Relaxed structures from a DFT study of an O vacancy holding one H in amorphous InGaZnO4 of low density (5.24 g/cm³)

They can include metastable forms and reference structures, such as a clean host or a free molecule. Learned potentials proposed many of the starting structures, and made any amorphous part.

A periodic cell (Ga24HIn24O95Zn24, charge -1), relaxed in r2SCAN:
168
Lattice="13.4899 0 0 0 13.4899 0 0 0 13.4899" pbc="T T T"
In 5.09 3.181 0.025
Ga 0.03 4.224 0.003
O 11.712 8.327 0.076
O 10.158 11.267 0.303
O 5.679 0.787 0.487
O 9.478 2.71 0.506
O 7.198 10.655 0.596
Zn 8.286 12.223 0.561
In 7.643 1.69 0.656
Ga 7.684 7.289 0.705
O 3.164 2.336 0.842
O 8.196 5.555 0.857
O 0.571 9.161 1.429
O 8.908 0.231 1.503
In 3.968 0.331 1.539
O 11.015 4.806 1.496
O 6.38 3.107 1.706
O 0.549 3.934 1.75
Zn 10.863 0.367 1.789
O 2.344 6.436 1.815
Ga 12.434 8.432 1.789
Zn 2.448 8.567 1.823
O 3.297 10.367 1.805
Zn 0.53 5.873 2.041
Ga 10.284 3.17 2.079
Ga 10.425 10.953 2.162
Ga 7.363 10.023 2.265
O 7.69 8.14 2.4
In 7.232 4.734 2.632
O 11.494 1.993 2.685
In 1.904 2.689 2.703
O 5.7 6.218 2.665
O 11.13 9.336 2.701
O 12.646 6.891 2.794
O 11.443 12.291 2.846
O 2.541 0.727 2.989
Ga 11.23 5.715 3.06
O 8.861 10.625 3.054
O 9.011 3.691 3.238
O 5.812 9.844 3.201
In 3.735 5.773 3.269
Ga 4.221 10.833 3.31
O 4.613 12.66 3.31
O 3.755 7.94 3.423
Ga 5.707 7.952 3.363
O 3.411 3.753 3.604
Zn 9.501 8.611 3.619
Ga 12.286 2.664 4.237
O 10.194 6.773 4.165
O 0.575 2.205 4.263
O 11.981 4.521 4.312
Ga 3.637 0.334 4.426
Zn 12.067 11.73 4.518
O 7.363 5.085 4.768
O 3.385 10.39 4.872
Zn 8.791 3.591 5.083
O 5.858 7.881 5.231
Zn 3.379 8.499 5.249
O 4.446 1.726 5.303
O 3.901 5.533 5.391
Zn 8.817 6.263 5.443
Ga 3.924 3.538 5.501
O 8.823 8.947 5.481
O 0.2 12.161 5.496
O 11.845 1.441 5.551
In 0.447 0.713 5.738
O 11.551 10.537 5.927
Zn 2.178 11.445 5.914
In 11.758 5.925 6.013
O 2.752 13.307 5.975
In 5.813 5.851 6.169
O 9.976 4.828 6.281
Ga 7.201 8.579 6.298
O 8.751 2.298 6.423
O 2.383 3.606 6.563
O 2.473 7.606 6.617
Ga 10.318 9.345 6.555
O 5.509 3.817 6.677
Zn 10.447 1.373 6.838
Zn 2.128 5.622 6.831
O 7.673 6.826 6.921
O 0.042 5.713 6.981
O 11.057 7.708 7.038
Zn 4.21 0.829 7.068
Zn 13.171 10.886 7.068
O 1.531 10.355 7.347
In 6.992 2.594 7.418
O 6.073 0.727 7.642
O 0.587 1.386 7.633
O 6.533 9.531 7.681
Ga 1.938 2.607 8.024
Ga 9.88 4.206 8.016
Ga 1.854 8.665 7.968
O 9.698 10.11 8.141
O 10.23 0.071 8.218
O 5.336 6.684 8.29
O 10.936 2.731 8.407
Zn 10.648 11.788 8.407
O 3.428 1.684 8.628
O 8.036 4.228 8.575
Zn 13.072 6.449 8.669
O 2.625 5.432 8.77
O 0.274 8.251 8.815
O 12.42 11.19 8.809
Zn 12.832 2.104 8.944
O 10.82 5.55 8.88
Zn 10.516 7.518 8.926
Zn 5.154 8.763 8.854
In 7.296 6.265 8.956
Ga 6.801 0.121 9.2
In 7.965 9.766 9.267
O 3.242 8.433 9.356
O 0.947 3.115 9.49
O 7.621 12.016 9.492
O 7.979 1.554 9.566
Ga 3.867 6.484 9.591
O 8.699 7.677 9.566
H 5.649 3.087 9.699
In 10.124 1.314 9.938
Ga 4.543 1.958 10.055
In 12.794 9.7 10.109
O 5.353 0.306 10.37
In 1.416 4.824 10.426
O 6.358 8.882 10.367
O 12.977 5.644 10.481
O 12.138 1.294 10.563
Zn 11.229 4.597 10.564
O 11.214 8.366 10.646
In 7.714 3.412 10.679
O 7.418 5.577 11.024
O 9.783 3.329 11.074
Ga 8.487 12.166 11.106
O 2.481 6.425 11.204
Zn 2.271 8.391 11.201
O 10.136 12.928 11.151
O 8.668 10.335 11.327
Zn 8.939 6.927 11.366
O 0.398 8.65 11.571
O 3.883 2.346 11.712
In 5.478 6.387 11.777
O 10.554 5.947 11.946
In 12.47 7.068 12.025
O 12.1 10.787 12.007
O 5.132 10.922 12.151
Ga 12.578 1.567 12.299
In 6.741 9.553 12.312
In 5.419 12.999 12.299
O 6.873 2.795 12.434
O 1.603 4.013 12.449
In 10.337 9.452 12.427
O 1.561 11.067 12.413
O 7.536 13.016 12.39
O 0.95 1.141 12.521
Ga 11.225 12.317 12.527
Zn 1.566 12.879 12.6
Ga 2.337 2.345 12.66
O 12.2 3.321 12.69
O 8.713 8.157 12.882
O 2.98 8.418 13.09
Zn 0.226 9.861 13.128
In 9.752 4.538 13.167
O 4.462 5.147 13.202
In 3.427 10.533 13.244
In 2.618 6.186 13.254
O 6.135 7.736 13.271
O 3.438 12.838 13.276
O 11.867 0.262 13.439
O 0.244 6.07 13.446

A periodic cell (Ga24HIn24O95Zn24, charge -1), relaxed in HSE06:
168
Lattice="13.4899 0 0 0 13.4899 0 0 0 13.4899" pbc="T T T"
O 11.692 8.288 0.076
O 10.159 11.274 0.306
O 5.724 0.756 0.499
O 9.441 2.829 0.476
Zn 8.286 12.257 0.546
O 7.221 10.66 0.608
In 7.641 1.743 0.652
Ga 7.654 7.361 0.731
O 3.197 2.351 0.822
O 8.149 5.632 0.942
O 8.932 0.293 1.444
O 0.539 9.18 1.429
In 4.002 0.361 1.53
O 10.966 4.818 1.588
O 6.355 3.146 1.666
O 0.569 3.925 1.722
Zn 10.899 0.36 1.774
O 2.357 6.442 1.803
Ga 12.415 8.43 1.781
Zn 2.423 8.581 1.815
O 3.286 10.372 1.806
Zn 0.539 5.87 1.999
Ga 10.227 3.156 2.096
Ga 10.408 10.957 2.165
Ga 7.35 10.065 2.291
O 7.682 8.187 2.42
O 11.472 2.008 2.671
In 1.915 2.704 2.7
In 7.187 4.736 2.658
O 5.684 6.245 2.681
O 11.093 9.324 2.674
O 12.666 6.892 2.782
O 11.443 12.278 2.847
O 2.578 0.763 2.966
Ga 11.269 5.732 3.124
O 8.848 10.671 3.067
O 8.909 3.588 3.231
O 5.788 9.859 3.2
In 3.729 5.792 3.281
Ga 4.201 10.851 3.31
O 4.605 12.67 3.301
O 3.735 7.945 3.441
Ga 5.684 7.974 3.391
O 3.385 3.787 3.613
Zn 9.484 8.61 3.628
O 0.568 2.183 4.235
Ga 12.283 2.652 4.221
O 10.204 6.774 4.196
Ga 3.645 0.353 4.414
O 11.98 4.509 4.352
Zn 12.067 11.719 4.527
O 7.368 5.101 4.763
O 3.353 10.401 4.857
Zn 8.743 3.579 5.091
O 5.888 7.878 5.236
Zn 3.304 8.519 5.241
O 4.439 1.742 5.299
O 3.935 5.538 5.389
O 11.839 1.421 5.52
Ga 3.939 3.554 5.51
Zn 8.828 6.251 5.47
O 8.833 8.943 5.495
O 0.192 12.174 5.507
In 0.424 0.718 5.726
O 11.564 10.503 5.93
Zn 2.174 11.462 5.925
O 2.765 13.311 5.952
In 11.744 5.879 6.076
In 5.828 5.852 6.173
O 9.962 4.805 6.312
Ga 7.214 8.572 6.31
O 8.704 2.26 6.402
O 2.404 3.626 6.573
O 2.437 7.609 6.618
Ga 10.33 9.321 6.569
O 5.544 3.817 6.669
Zn 10.415 1.358 6.8
Zn 2.118 5.624 6.853
O 7.671 6.817 6.934
O 0.029 5.704 7.01
Zn 4.205 0.811 7.06
O 11.049 7.679 7.06
Zn 13.177 10.878 7.079
O 1.54 10.353 7.349
In 6.987 2.566 7.446
O 6.061 0.703 7.639
O 0.608 1.394 7.604
O 6.546 9.529 7.682
Ga 1.948 2.611 8.017
Ga 1.85 8.668 7.981
Ga 9.89 4.178 8.053
O 9.697 10.089 8.145
O 10.232 0.05 8.19
O 10.959 2.697 8.332
O 5.35 6.682 8.303
Zn 10.651 11.77 8.403
O 3.427 1.679 8.622
O 8.04 4.209 8.587
Zn 13.081 6.447 8.699
O 2.63 5.448 8.792
O 0.275 8.255 8.829
O 12.418 11.162 8.82
Zn 12.845 2.098 8.92
O 10.828 5.515 8.92
Zn 10.487 7.474 8.942
Zn 5.169 8.768 8.867
In 7.293 6.223 8.958
Ga 6.793 0.096 9.192
In 7.968 9.76 9.265
O 3.243 8.437 9.354
O 7.96 1.532 9.536
O 0.946 3.143 9.46
O 7.63 11.999 9.481
Ga 3.873 6.501 9.598
O 8.668 7.657 9.565
H 5.658 3.062 9.661
In 10.143 1.295 9.89
Ga 4.554 1.938 10.04
In 12.766 9.677 10.115
O 5.347 0.281 10.368
In 1.427 4.826 10.431
O 6.362 8.942 10.377
O 12.161 1.26 10.529
O 12.989 5.641 10.508
Zn 11.24 4.546 10.629
In 7.768 3.377 10.689
O 11.204 8.341 10.661
O 9.82 3.218 10.937
O 7.425 5.549 11.031
Ga 8.5 12.149 11.087
O 10.142 12.914 11.134
O 2.481 6.431 11.215
Zn 2.257 8.392 11.207
O 8.679 10.322 11.333
Zn 8.923 6.928 11.365
O 0.381 8.653 11.574
O 3.904 2.346 11.696
In 5.501 6.401 11.761
O 10.534 5.914 11.959
In 12.476 7.062 12.028
O 12.083 10.769 12.014
O 5.126 10.936 12.188
Ga 12.599 1.554 12.257
In 6.739 9.594 12.313
In 5.43 13.004 12.301
O 6.86 2.782 12.411
O 1.646 4.008 12.427
In 10.336 9.444 12.443
O 1.584 11.07 12.415
O 7.533 12.98 12.358
O 0.975 1.142 12.495
Ga 11.219 12.312 12.514
Ga 2.363 2.336 12.646
O 12.256 3.31 12.643
Zn 1.604 12.886 12.588
O 8.736 8.136 12.9
O 2.967 8.435 13.101
Zn 0.234 9.878 13.12
O 4.485 5.175 13.183
O 6.141 7.77 13.242
In 9.71 4.724 13.337
In 2.655 6.214 13.252
In 3.429 10.544 13.258
O 3.458 12.857 13.288
O 11.889 0.253 13.407
O 0.25 6.051 13.43
In 5.089 3.212 13.475
Ga 0.078 4.203 13.456

A periodic cell (Ga24HIn24O95Zn24, charge +1), relaxed in r2SCAN:
168
Lattice="13.4899 0 0 0 13.4899 0 0 0 13.4899" pbc="T T T"
O 11.621 8.281 0.059
In 4.902 2.847 0.159
O 10.094 11.24 0.331
O 5.604 0.77 0.507
Zn 8.198 12.168 0.543
O 9.432 2.603 0.63
O 7.19 10.521 0.657
O 2.965 2.139 0.772
In 7.569 1.699 0.93
Ga 7.638 7.396 0.892
O 7.926 5.579 0.985
O 0.561 9.165 1.342
In 3.83 0.181 1.521
O 10.793 4.816 1.529
O 2.578 6.641 1.47
O 8.78 0.138 1.594
Zn 0.748 6.072 1.624
O 0.502 4.048 1.722
Ga 12.416 8.438 1.731
Zn 10.746 0.414 1.809
O 3.305 10.434 1.788
O 6.196 3.073 1.85
Zn 2.38 8.686 1.906
Ga 10.124 3.23 2.221
Ga 10.414 10.979 2.196
Ga 7.351 10.06 2.388
In 1.712 2.611 2.537
O 12.806 6.873 2.646
O 7.666 8.168 2.56
O 11.383 2.032 2.73
O 5.605 6.289 2.697
O 11.155 9.355 2.682
In 7.059 4.705 2.785
O 11.39 12.35 2.865
O 2.484 0.714 3.007
Ga 11.397 5.74 2.97
O 8.884 10.599 3.149
In 3.609 5.852 3.16
O 8.702 3.434 3.297
O 5.763 9.866 3.275
Ga 4.186 10.88 3.34
O 4.595 12.704 3.323
O 3.077 3.876 3.413
O 3.628 7.984 3.481
Ga 5.603 7.992 3.464
Zn 9.555 8.616 3.63
O 10.32 6.798 4.133
Ga 12.276 2.679 4.227
O 0.57 2.228 4.252
O 11.89 4.503 4.283
Ga 3.62 0.406 4.424
Zn 12.02 11.87 4.56
O 7.355 5.19 4.834
O 3.319 10.456 4.882
Zn 8.836 3.725 5.13
O 4.347 1.919 5.235
Ga 3.514 3.566 5.207
O 4.014 5.387 5.258
O 5.703 7.908 5.327
Zn 3.316 8.59 5.31
Zn 8.79 6.482 5.5
O 8.732 8.764 5.517
O 11.905 1.473 5.58
O 0.168 12.251 5.552
In 0.478 0.801 5.806
In 11.668 6.07 5.88
O 11.427 10.642 5.932
Zn 2.136 11.542 5.937
O 2.823 13.383 6.014
O 9.903 4.997 6.246
In 5.786 5.838 6.17
Ga 7.076 8.587 6.381
Ga 10.234 9.397 6.549
O 8.972 2.527 6.598
O 2.279 3.723 6.559
O 2.461 7.57 6.622
Zn 1.861 5.664 6.78
Zn 10.579 1.391 6.892
O 13.402 5.785 6.859
Zn 4.28 0.975 7.046
O 7.492 6.827 7.03
O 10.978 7.78 7.017
O 5.688 3.861 7.062
Zn 13.086 10.935 7.061
O 1.44 10.345 7.259
O 6.149 0.673 7.518
In 7.218 2.484 7.634
O 0.728 1.452 7.703
H 4.945 3.704 7.67
O 6.435 9.555 7.75
Ga 9.895 4.176 7.908
Ga 1.716 8.671 7.898
Ga 2.031 2.725 8.109
O 9.585 10.105 8.137
O 10.266 0.064 8.189
Zn 10.578 11.757 8.4
O 3.737 2.122 8.544
O 11.054 2.806 8.502
O 5.22 6.599 8.544
O 8.128 4.244 8.65
Zn 12.995 6.362 8.627
O 2.268 5.554 8.738
O 10.854 5.582 8.755
O 0.184 8.204 8.774
O 12.345 11.142 8.815
Zn 10.428 7.514 8.883
Zn 5.066 8.845 8.947
Zn 12.963 2.15 9.043
In 7.232 6.195 9.065
Ga 6.751 13.485 9.114
O 3.136 8.494 9.286
In 7.91 9.703 9.332
Ga 3.587 6.597 9.361
O 8.018 1.4 9.482
O 7.584 11.927 9.504
O 1.086 3.14 9.62
O 8.644 7.619 9.628
In 10.17 1.25 9.923
Ga 4.869 2.187 10.087
In 12.713 9.633 10.09
O 5.351 0.326 10.288
Zn 11.176 4.534 10.338
O 12.975 5.584 10.437
O 6.287 8.825 10.41
O 12.17 1.235 10.554
In 7.565 3.214 10.638
In 1.457 4.912 10.601
O 11.111 8.325 10.659
O 9.727 3.166 11.035
O 7.488 5.467 11.072
Ga 8.437 12.127 11.121
O 10.109 12.855 11.134
O 3.028 6.392 11.168
Zn 2.205 8.341 11.157
Zn 8.976 6.849 11.418
O 8.595 10.29 11.384
O 0.351 8.55 11.526
O 3.946 2.22 11.728
O 10.527 5.766 11.882
In 12.342 7.011 11.965
O 12.058 10.729 12.019
O 5.202 10.952 12.172
In 5.402 13.035 12.218
Ga 12.555 1.434 12.302
O 1.557 10.993 12.306
O 0.902 1.029 12.438
O 1.553 3.868 12.401
In 6.651 9.419 12.357
O 7.509 13.026 12.394
Ga 2.295 2.222 12.49
In 10.249 9.425 12.467
Ga 11.167 12.254 12.542
Zn 1.489 12.786 12.452
O 6.901 3.066 12.676
O 12.175 3.172 12.792
O 3.138 8.63 12.845
In 6.607 5.216 12.901
O 8.587 8.089 12.934
In 10.208 4.067 12.974
Zn 0.19 9.835 13.041
In 3.838 6.758 13.205
In 3.443 10.645 13.202
O 3.393 12.841 13.174
O 4.646 4.897 13.345
O 0.007 5.976 13.305
Ga 0.056 4.172 13.446
O 6.005 7.496 13.36
O 11.788 0.205 13.459

A periodic cell (Ga24HIn24O95Zn24, charge +1), relaxed in HSE06:
168
Lattice="13.4899 0 0 0 13.4899 0 0 0 13.4899" pbc="T T T"
In 4.909 2.864 0.133
O 11.614 8.284 0.054
O 10.097 11.246 0.345
O 5.61 0.791 0.494
Zn 8.199 12.18 0.55
O 9.408 2.628 0.619
O 7.21 10.517 0.672
O 2.979 2.161 0.762
Ga 7.639 7.411 0.876
In 7.559 1.722 0.951
O 7.906 5.595 0.971
O 0.538 9.177 1.344
In 3.856 0.212 1.518
O 10.782 4.811 1.537
O 2.585 6.635 1.468
O 8.768 0.165 1.593
Zn 0.753 6.051 1.605
O 0.512 4.025 1.692
Ga 12.407 8.432 1.726
Zn 10.746 0.399 1.827
O 6.183 3.092 1.84
O 3.299 10.418 1.795
Zn 2.36 8.682 1.889
Ga 10.108 3.228 2.21
Ga 10.403 10.97 2.207
Ga 7.357 10.046 2.397
In 1.71 2.607 2.532
O 7.715 8.172 2.539
O 12.811 6.865 2.624
O 11.358 2.032 2.732
O 5.605 6.302 2.704
O 11.139 9.342 2.673
In 7.07 4.716 2.752
O 11.388 12.33 2.876
O 2.529 0.746 2.999
Ga 11.416 5.726 2.967
In 3.617 5.844 3.147
O 8.875 10.613 3.161
O 8.682 3.418 3.276
O 5.753 9.847 3.253
Ga 4.184 10.882 3.334
O 4.597 12.702 3.307
O 3.015 3.904 3.426
O 3.602 7.96 3.499
Ga 5.558 7.995 3.482
Zn 9.547 8.589 3.614
O 10.36 6.782 4.143
O 0.55 2.182 4.224
Ga 12.267 2.668 4.216
O 11.913 4.495 4.278
Ga 3.646 0.413 4.422
Zn 12.032 11.84 4.566
O 7.402 5.204 4.784
O 3.303 10.455 4.862
Zn 8.819 3.706 5.115
O 4.346 1.937 5.235
Ga 3.494 3.569 5.197
O 4.067 5.357 5.224
O 5.74 7.883 5.32
Zn 3.216 8.599 5.293
Zn 8.822 6.482 5.515
O 8.744 8.729 5.524
O 11.889 1.482 5.58
O 0.174 12.258 5.559
In 0.433 0.8 5.8
In 11.666 6.051 5.872
O 11.441 10.615 5.942
Zn 2.162 11.552 5.96
O 2.881 13.367 6.01
In 5.842 5.807 6.08
O 9.914 4.966 6.242
Ga 7.086 8.562 6.39
Ga 10.241 9.378 6.55
O 8.921 2.493 6.564
O 2.282 3.742 6.558
O 2.419 7.575 6.63
Zn 1.828 5.669 6.817
Zn 10.534 1.388 6.877
O 13.373 5.78 6.871
O 7.473 6.789 7.029
O 10.964 7.754 7.015
Zn 4.289 0.96 7.052
O 5.745 3.91 7.106
Zn 13.105 10.924 7.074
O 1.459 10.343 7.266
O 6.156 0.679 7.54
H 4.962 3.741 7.647
O 0.747 1.444 7.677
In 7.222 2.48 7.663
O 6.455 9.535 7.749
Ga 9.907 4.179 7.915
Ga 1.718 8.676 7.928
Ga 2.038 2.724 8.094
O 9.582 10.092 8.13
O 10.288 0.058 8.192
Zn 10.584 11.745 8.383
O 3.739 2.126 8.539
O 11.042 2.795 8.479
Zn 12.962 6.387 8.629
O 8.152 4.231 8.658
O 5.235 6.66 8.678
O 2.295 5.556 8.76
O 10.847 5.585 8.764
O 0.167 8.222 8.774
O 12.347 11.127 8.823
Zn 10.39 7.512 8.883
Zn 12.967 2.133 9.02
Zn 5.09 8.819 8.97
In 7.23 6.155 9.056
Ga 6.757 13.486 9.132
O 3.12 8.498 9.309
In 7.911 9.718 9.334
Ga 3.582 6.609 9.416
O 8.032 1.393 9.496
O 7.604 11.937 9.505
O 1.067 3.163 9.573
O 8.605 7.611 9.618
In 10.18 1.25 9.913
Ga 4.876 2.18 10.079
In 12.688 9.624 10.097
O 5.351 0.316 10.302
Zn 11.168 4.554 10.351
O 12.974 5.601 10.442
O 6.295 8.937 10.434
O 12.17 1.247 10.546
In 7.573 3.202 10.648
In 1.439 4.91 10.582
O 11.099 8.318 10.663
O 9.734 3.165 11.032
O 7.493 5.455 11.068
Ga 8.45 12.13 11.123
O 2.99 6.397 11.201
Zn 2.191 8.356 11.186
O 10.105 12.883 11.158
Zn 8.97 6.85 11.412
O 8.625 10.301 11.383
O 0.33 8.56 11.528
O 3.944 2.247 11.713
O 10.523 5.762 11.897
In 12.335 7.016 11.972
O 12.039 10.731 12.021
O 5.196 10.962 12.236
In 5.406 13.029 12.227
Ga 12.566 1.422 12.292
O 1.569 10.997 12.322
O 0.917 1.034 12.417
O 1.535 3.861 12.366
In 6.661 9.45 12.375
Zn 1.525 12.795 12.444
O 7.5 12.998 12.392
Ga 2.302 2.232 12.487
In 10.248 9.43 12.473
Ga 11.159 12.256 12.551
O 6.899 3.081 12.676
O 12.175 3.154 12.794
In 6.611 5.225 12.885
O 8.592 8.096 12.922
O 3.134 8.631 12.872
In 10.226 4.053 12.965
Zn 0.179 9.853 13.038
In 3.842 6.765 13.206
In 3.436 10.647 13.225
O 3.406 12.848 13.197
O 4.66 4.916 13.332
O 13.472 5.961 13.301
O 6.01 7.513 13.349
Ga 0.055 4.162 13.426
O 11.809 0.197 13.455

A periodic cell (Ga24HIn24O95Zn24, charge +1), relaxed in r2SCAN:
168
Lattice="13.4899 0 0 0 13.4899 0 0 0 13.4899" pbc="T T T"
Ga 0.2 4.101 0.023
O 5.935 7.686 0.025
O 11.636 8.255 0.033
In 4.82 2.811 0.063
O 10.082 11.193 0.328
O 5.545 0.786 0.536
In 7.572 1.581 0.647
O 9.286 2.765 0.601
Zn 8.2 12.129 0.597
O 7.149 10.546 0.711
O 2.934 2.131 0.774
Ga 7.562 7.436 0.924
O 8.007 5.68 1.133
O 0.599 9.117 1.284
In 3.764 0.143 1.511
O 8.816 0.161 1.529
O 6.387 3.338 1.472
Zn 0.825 6.153 1.51
O 2.689 6.577 1.458
O 10.769 4.779 1.571
Ga 12.436 8.443 1.699
Zn 10.765 0.393 1.841
O 0.687 4.121 1.77
Zn 2.462 8.644 1.812
O 3.316 10.433 1.75
Ga 9.973 3.229 2.248
Ga 10.413 10.939 2.186
Ga 7.332 10.068 2.438
O 12.851 6.853 2.545
O 7.617 8.178 2.622
O 11.292 2.062 2.692
In 1.872 2.705 2.684
O 11.182 9.339 2.674
O 5.589 6.247 2.797
In 7.089 4.768 2.882
Ga 11.443 5.746 2.941
O 11.363 12.315 2.877
O 2.458 0.72 3.004
O 8.904 10.553 3.173
In 3.584 5.852 3.27
O 5.76 9.886 3.34
Ga 4.165 10.855 3.323
O 4.559 12.675 3.286
O 8.621 3.393 3.42
O 3.662 8.011 3.467
Ga 5.641 7.99 3.493
O 3.398 3.799 3.568
Zn 9.568 8.594 3.664
O 10.453 6.847 4.149
O 0.527 2.224 4.213
Ga 12.245 2.692 4.162
O 11.964 4.522 4.239
Ga 3.591 0.358 4.407
Zn 11.952 11.759 4.565
O 7.476 5.418 4.885
O 3.268 10.459 4.85
Zn 8.776 3.879 5.215
O 4.409 1.731 5.287
Zn 3.383 8.593 5.311
Ga 3.885 3.557 5.446
O 3.813 5.615 5.408
O 5.711 7.953 5.375
O 11.822 1.494 5.509
O 0.062 12.235 5.537
O 8.742 8.704 5.597
In 0.443 0.781 5.736
In 11.802 6.131 5.779
Zn 8.881 6.59 5.755
Zn 2.043 11.522 5.847
O 2.659 13.363 5.935
O 11.446 10.51 5.954
O 10.066 5.03 6.227
In 5.764 5.907 6.24
O 5.544 3.842 6.395
Ga 7.061 8.603 6.472
O 2.447 3.686 6.633
Zn 2.079 5.698 6.644
Ga 10.252 9.32 6.644
O 0.059 5.878 6.716
O 2.529 7.739 6.727
Zn 10.641 1.373 6.915
O 8.803 2.811 6.863
Zn 4.199 0.766 7.042
O 10.884 7.636 7.118
Zn 13.051 11.009 7.122
O 7.431 6.881 7.238
In 6.797 2.573 7.419
O 1.439 10.555 7.364
O 6.146 0.608 7.485
O 0.595 1.478 7.628
Ga 9.966 4.05 7.774
O 6.412 9.618 7.82
Ga 1.762 8.879 7.928
Ga 2.006 2.614 8.048
O 10.171 0.082 8.17
O 9.541 10.112 8.151
O 11.138 2.778 8.442
Zn 10.487 11.772 8.419
Zn 13.474 6.486 8.522
O 3.462 1.616 8.592
O 5.051 6.68 8.565
O 1.989 5.798 8.73
O 0.167 8.389 8.679
O 6.909 4.314 8.88
Zn 10.317 7.318 8.949
O 12.26 11.208 8.854
O 9.877 5.341 9.04
Zn 4.995 8.927 8.97
Ga 6.845 0.082 9.103
Zn 12.992 2.151 9.079
H 5.977 4.106 9.143
In 7 6.524 9.381
Ga 3.417 6.713 9.359
O 3.087 8.637 9.385
In 7.895 9.748 9.389
O 8.044 1.51 9.524
O 7.656 11.993 9.523
O 1.126 3.15 9.577
O 8.634 7.717 9.812
In 10.182 1.226 9.933
Ga 4.68 2.045 9.966
In 12.651 9.645 10.071
O 12.874 5.606 10.223
O 5.418 0.29 10.262
Zn 11.138 4.59 10.284
O 6.255 8.66 10.422
O 12.173 1.234 10.571
In 7.788 3.298 10.635
In 1.388 4.902 10.616
O 11.103 8.29 10.647
O 9.871 3.138 11.065
O 2.946 6.399 11.168
Ga 8.403 12.174 11.189
O 10.096 12.856 11.167
O 7.542 5.435 11.29
Zn 2.197 8.395 11.251
O 8.535 10.326 11.433
O 0.32 8.524 11.48
Zn 8.99 6.788 11.553
O 3.912 1.989 11.714
O 10.597 5.757 11.93
In 12.365 6.995 11.925
O 12.058 10.712 12.019
O 5.242 10.959 12.101
O 1.63 10.874 12.206
In 5.365 13.074 12.199
Ga 12.576 1.36 12.324
O 1.587 3.764 12.35
Zn 1.518 12.665 12.344
O 0.9 0.894 12.399
O 6.852 2.797 12.425
In 6.649 9.408 12.383
Ga 2.27 2.095 12.473
In 10.234 9.386 12.455
O 7.492 13.09 12.475
Ga 11.152 12.22 12.562
O 12.297 3.072 12.941
O 3.141 8.576 12.936
In 10.421 4.045 13.018
O 8.563 8.114 12.983
Zn 0.201 9.808 13.004
O 4.778 4.856 13.099
In 6.834 4.814 13.182
O 0.088 5.888 13.175
In 3.974 6.716 13.18
In 3.512 10.604 13.176
O 3.385 12.79 13.155
O 11.776 0.163 13.482
